Relaxed structures: Fm-3m SrF2(111) on P4/mmm K2PdCl4(100)

4 cells of SrF2(111) on 2 of K2PdCl4(100), with [1-21] along [010]; the film is strained by −0.9% and −1.8% in the plane and +1.3% along its normal. The learned potential PET-MAD placed the film on the substrate, for up to three pairs of terminations. DFT then relaxed up to 6 Å on each side of the interface, with the rest of the substrate held and the rest of the film rigid, and the same atoms of each slab alone.

The interface (24 Cl, 48 F, 12 K, 6 Pd and 24 Sr atoms), relaxed in r2SCAN+rVV10:
114
Lattice="0 7.0043 0 -8.0222 0 0 0 0 53.76" pbc="T T F"
K -2.008 0 6.745
Cl -4.009 1.66 8.234
Cl -0.001 1.656 8.233
Cl -0.008 5.348 8.232
Cl -4.018 5.352 8.23
K -6.017 3.504 9.849
Pd -8.006 0.001 9.859
Pd -4.025 0.002 9.859
K -2.009 3.506 9.929
Cl -8.007 1.637 11.505
Cl -4.025 1.638 11.505
Cl -8.008 5.367 11.505
Cl -4.026 5.368 11.505
K -6.017 0 13.357
K -2.006 0 13.357
Cl -4.011 1.637 15.222
Cl 0 1.637 15.222
Cl -4.011 5.367 15.222
Cl 0 5.367 15.222
Pd -4.011 0 16.859
Pd 0 0 16.859
K -6.017 3.502 16.859
K -2.006 3.502 16.859
Cl -4.011 1.637 18.496
Cl 0 1.637 18.496
Cl -4.011 5.367 18.496
Cl 0 5.367 18.496
K -6.017 0 20.361
K -2.006 0 20.361
Cl -4.007 1.617 22.23
Cl -0.005 1.617 22.236
Cl -4.024 5.348 22.198
Cl -0.004 5.351 22.201
K -2.01 3.469 23.804
K -6.022 3.467 23.855
Pd -3.941 6.966 23.861
Pd -0.076 6.965 23.867
Cl -3.945 5.271 25.448
Cl -3.888 1.617 25.505
Cl -0.136 1.617 25.511
Cl -0.075 5.268 25.451
K -6.022 0.014 26.723
F -6.035 2.681 28.452
F -2.026 2.777 28.509
F -7.939 6.261 28.512
F -4.133 6.264 28.511
Sr -2.027 5.1 29.216
Sr -3.996 1.596 29.311
Sr -0.053 1.596 29.303
Sr -6.039 4.999 29.424
F -6.037 0.402 30.179
F -2.027 0.388 30.152
F -4.012 3.91 30.189
F -0.04 3.908 30.188
F -4.024 1.583 31.805
F -0.036 1.583 31.802
F -6.042 5.067 31.848
F -2.029 5.087 31.78
Sr -6.044 0.418 32.67
Sr -2.032 0.396 32.667
Sr -4.018 3.909 32.688
Sr -0.044 3.908 32.685
F -6.043 2.739 33.534
F -2.032 2.739 33.534
F -4.038 6.241 33.534
F -0.027 6.241 33.534
F -6.043 0.412 35.193
F -2.032 0.412 35.193
F -4.038 3.914 35.193
F -0.026 3.914 35.193
Sr -6.043 2.743 36.052
Sr -2.032 2.743 36.052
Sr -4.038 6.245 36.052
Sr -0.027 6.245 36.052
F -4.038 1.571 36.911
F -0.027 1.571 36.911
F -6.043 5.073 36.911
F -2.032 5.073 36.911
F -6.043 2.746 38.569
F -2.032 2.746 38.569
F -4.038 6.248 38.569
F -0.026 6.248 38.569
Sr -4.038 1.575 39.429
Sr -0.027 1.575 39.429
Sr -6.043 5.077 39.429
Sr -2.032 5.077 39.429
F -6.043 0.404 40.288
F -2.032 0.404 40.288
F -4.038 3.906 40.288
F -0.027 3.906 40.288
F -4.038 1.579 41.946
F -0.026 1.579 41.946
F -6.043 5.081 41.946
F -2.032 5.081 41.946
Sr -6.045 0.408 42.808
Sr -2.033 0.408 42.808
Sr -4.039 3.91 42.808
Sr -0.028 3.91 42.808
F -6.042 2.74 43.672
F -2.031 2.74 43.672
F -4.036 6.242 43.672
F -0.025 6.242 43.672
F -6.04 0.414 45.299
F -2.029 0.414 45.299
F -4.034 3.916 45.299
F -0.023 3.916 45.299
Sr -6.042 2.745 46.166
Sr -2.03 2.745 46.166
Sr -4.036 6.247 46.166
Sr -0.025 6.247 46.166
F -4.034 1.578 47.015
F -0.023 1.578 47.015
F -6.039 5.08 47.015
F -2.028 5.08 47.015

The strained slab of Fm-3m SrF2(111) alone (48 F and 24 Sr atoms), relaxed in r2SCAN+rVV10:
72
Lattice="0 7.0043 0 -8.0222 0 0 0 0 32" pbc="T T F"
F -6.04 2.74 6.725
F -2.031 2.74 6.723
F -4.036 6.242 6.726
F -0.024 6.242 6.725
Sr -4.037 1.571 7.575
Sr -0.026 1.572 7.573
Sr -6.043 5.074 7.574
Sr -2.031 5.074 7.575
F -6.042 0.4 8.443
F -2.031 0.401 8.442
F -4.036 3.903 8.442
F -0.024 3.902 8.442
F -4.037 1.579 10.069
F -0.027 1.577 10.069
F -6.043 5.08 10.069
F -2.032 5.081 10.069
Sr -6.044 0.407 10.934
Sr -2.032 0.407 10.934
Sr -4.038 3.91 10.934
Sr -0.027 3.908 10.934
F -6.043 2.739 11.796
F -2.032 2.739 11.796
F -4.038 6.241 11.796
F -0.027 6.241 11.796
F -6.043 0.412 13.455
F -2.032 0.412 13.455
F -4.038 3.914 13.455
F -0.026 3.914 13.455
Sr -6.043 2.743 14.314
Sr -2.032 2.743 14.314
Sr -4.038 6.245 14.314
Sr -0.027 6.245 14.314
F -4.038 1.571 15.173
F -0.027 1.571 15.173
F -6.043 5.073 15.173
F -2.032 5.073 15.173
F -6.043 2.746 16.831
F -2.032 2.746 16.831
F -4.038 6.248 16.831
F -0.026 6.248 16.831
Sr -4.038 1.575 17.691
Sr -0.027 1.575 17.691
Sr -6.043 5.077 17.691
Sr -2.032 5.077 17.691
F -6.043 0.404 18.55
F -2.032 0.404 18.55
F -4.038 3.906 18.55
F -0.027 3.906 18.55
F -4.038 1.579 20.208
F -0.026 1.579 20.208
F -6.043 5.081 20.208
F -2.032 5.081 20.208
Sr -6.045 0.408 21.07
Sr -2.033 0.408 21.07
Sr -4.039 3.91 21.07
Sr -0.028 3.91 21.07
F -6.042 2.74 21.934
F -2.031 2.74 21.934
F -4.036 6.242 21.934
F -0.025 6.242 21.934
F -6.04 0.414 23.561
F -2.029 0.414 23.561
F -4.034 3.916 23.561
F -0.023 3.916 23.561
Sr -6.042 2.745 24.428
Sr -2.03 2.745 24.428
Sr -4.036 6.247 24.428
Sr -0.025 6.247 24.428
F -4.034 1.578 25.277
F -0.023 1.578 25.277
F -6.039 5.08 25.277
F -2.028 5.08 25.277
